Relaxed surfaces of HgBeSe2 (I-42d)

Miller indices refer to the conventional cell with roughly a = 5.8 Å, c = 10.9 Å. A slab's termination, or an adsorbate's site, needn't be the most stable one. Unless it was free, the lattice is the bulk crystal's, which may come from another functional.

A (102) slab (12 Be, 12 Hg and 24 Se atoms), relaxed in r2SCAN:
48
Lattice="5.7432 0 0 0 15.7997 0 0 0 24.494" pbc="T T F"
Se 4.445 2.339 6.919
Se 4.708 5.915 7.123
Se 3.952 13.765 7.201
Se 4.186 9.466 7.436
Hg 5.404 0.061 7.707
Be 5.461 4.019 7.822
Hg 5.42 11.723 7.804
Be 5.46 7.797 7.9
Hg 2.983 1.859 9.087
Hg 2.949 5.85 9.066
Se 1.447 8.023 9.158
Be 2.921 9.726 9.243
Be 2.978 13.692 9.191
Se 1.857 11.718 9.267
Se 1.199 3.853 9.378
Se 1.55 15.439 9.507
Se 4.4 13.847 10.974
Se 4.742 1.748 11.196
Be 0.064 3.734 11.333
Se 4.008 9.65 11.255
Hg 0.106 11.591 11.318
Be 0.09 15.576 11.265
Se 4.315 5.412 11.419
Hg 0.015 7.629 11.436
Hg 2.886 1.682 13.058
Se 1.444 3.899 13.075
Be 2.936 5.577 13.161
Be 2.962 9.535 13.229
Hg 2.977 13.52 13.176
Se 1.136 15.461 13.239
Se 1.87 7.564 13.298
Se 1.529 11.264 13.521
Se 4.422 9.672 14.987
Se 4.07 5.458 15.116
Se 4.729 13.393 15.227
Se 4.318 1.288 15.336
Be 0.106 11.419 15.303
Be 0.05 15.385 15.251
Hg 0.077 3.461 15.428
Hg 0.111 7.453 15.407
Be 2.589 1.515 16.594
Be 2.589 5.293 16.672
Hg 2.548 13.388 16.69
Hg 2.532 9.251 16.787
Se 1.315 15.645 17.058
Se 1.081 11.347 17.293
Se 1.836 3.396 17.371
Se 1.573 6.972 17.575

A (110) slab (6 Be, 6 Hg and 12 Se atoms), relaxed in r2SCAN:
24
Lattice="6.7761 0 0 -1.9084 6.5018 0 0 0 24.8027" pbc="T T F"
Se 2.791 5.858 6.931
Se -0.136 2.233 7.426
Hg 2.115 3.475 7.691
Be 6.505 0.092 7.844
Se -0.873 5.457 9.121
Hg 3.517 0.001 9.23
Be -0.905 3.191 9.296
Se 3.738 2.603 9.65
Se 0.361 2.597 11.1
Be 2.512 3.211 11.428
Hg -1.838 6.463 11.452
Se 2.468 5.461 11.584
Se 3.422 2.21 13.219
Hg -0.884 3.212 13.351
Be 1.558 6.462 13.374
Se -0.593 5.848 13.703
Se 2.784 5.854 15.153
Be -1.859 6.441 15.506
Hg 2.563 3.252 15.573
Se 0.082 2.206 15.681
Be 5.551 3.343 16.959
Hg 3.069 0.224 17.112
Se -1.09 5.484 17.376
Se 3.745 2.607 17.872

A (103) slab (16 Be, 16 Hg and 32 Se atoms), relaxed in r2SCAN with the first 22 atoms held:
64
Lattice="10.5775 0 0 3.1183 11.055 0 0 0 26.3805" pbc="T T F"
Be 10.852 2.906 11.278
Be 12.411 8.434 11.278
Se 2.431 3.415 11.66
Se 3.99 8.942 11.66
Be 4.004 1.854 12.043
Be 5.563 7.382 12.043
Se 5.965 2.793 12.617
Se 7.524 8.32 12.617
Hg 7.734 0.802 12.808
Hg 9.293 6.33 12.808
Se 10.086 2.005 13.19
Se 11.645 7.533 13.19
Hg 2.445 5.278 13.573
Hg 4.004 10.805 13.573
Se 3.434 0.523 13.763
Se 4.993 6.051 13.763
Be 6.175 4.226 14.338
Be 7.734 9.753 14.338
Se 8.331 4.734 14.72
Se 9.89 10.262 14.72
Be 9.904 3.174 15.103
Be 11.463 8.701 15.103
Se 11.599 10.4 6.941
Hg 3.126 9.26 7.363
Se 3.856 3.473 7.537
Se 5.623 8.961 7.535
Hg 1.725 2.476 8.238
Se 7.14 2.213 8.307
Se 8.71 7.639 8.442
Be 5.053 2.025 8.651
Be 6.588 7.432 8.735
Be 8.419 0.441 8.769
Se 12.167 7.144 9.446
Be 10.13 6.421 9.508
Se 10.551 1.38 9.591
Hg 3.24 5.16 9.7
Hg 5.041 10.41 9.734
Se 4.242 0.664 10.16
Se 5.72 6.128 10.198
Hg 7.092 3.772 10.383
Hg 8.778 9.383 10.433
Se 9.619 4.694 10.701
Se 11.241 10.301 10.711
Se 1.31 4.07 15.687
Se 2.862 9.673 15.667
Hg 4.53 7.626 15.936
Hg 2.939 1.943 15.996
Se 5.339 3.297 16.181
Se 6.962 8.794 16.216
Hg 6.696 1 16.658
Hg 8.536 6.64 16.679
Se 9.386 1.731 16.814
Be 1.783 5.813 16.883
Se 10.982 7.475 16.935
Be 5.314 4.893 17.643
Be 3.268 10.79 17.616
Be 6.953 10.348 17.717
Se 2.156 0.578 18.047
Se 3.621 6.152 17.953
Hg 8.39 3.574 18.13
Se 7.055 5.526 18.802
Se 5.486 0.078 18.877
Hg 10.864 10.046 19.036
Se 13.25 9.89 19.449

A (114) slab (10 Be, 10 Hg and 20 Se atoms), relaxed in r2SCAN with the first 14 atoms held:
40
Lattice="8.1221 0 0 4.061 9.7669 0 0 0 25.7004" pbc="T T F"
Se 6.347 2.047 10.736
Se 4.316 5.666 11.581
Hg 4.061 3.013 11.722
Be 8.122 3.013 11.722
Se 7.867 5.242 11.864
Se 9.898 8.861 12.709
Be 6.092 6.207 12.85
Hg 10.153 6.207 12.85
Se 6.347 8.437 12.992
Se 8.377 2.289 13.836
Hg 4.061 9.402 13.978
Be 8.122 9.402 13.978
Se 3.806 1.865 14.12
Se 5.837 5.484 14.964
Se 8.548 2.714 6.963
Hg 8.216 0.525 8.028
Se 5.852 5.96 8.065
Se 2.322 5.482 8.267
Be 1.644 3.512 8.591
Hg 6.47 3.605 8.65
Se 8.501 9.124 9.14
Be 4.087 6.209 9.392
Hg 8.214 6.482 9.362
Se 3.876 8.522 9.737
Se 1.782 2.435 10.477
Hg 6.395 9.452 10.564
Be 10.11 9.519 10.575
Be 2.016 2.848 15.125
Hg 6.058 2.858 15.25
Se 2.203 5.118 15.253
Be 3.984 6.236 15.672
Se 8.449 8.43 16.027
Se 4.014 8.254 16.467
Be 10.315 9.355 16.732
Hg 8.279 5.745 16.844
Hg 2.51 0.115 16.901
Se 1.76 2.433 17.335
Se 6.064 1.526 17.56
Be 7.786 2.765 17.911
Se 7.346 4.624 18.823
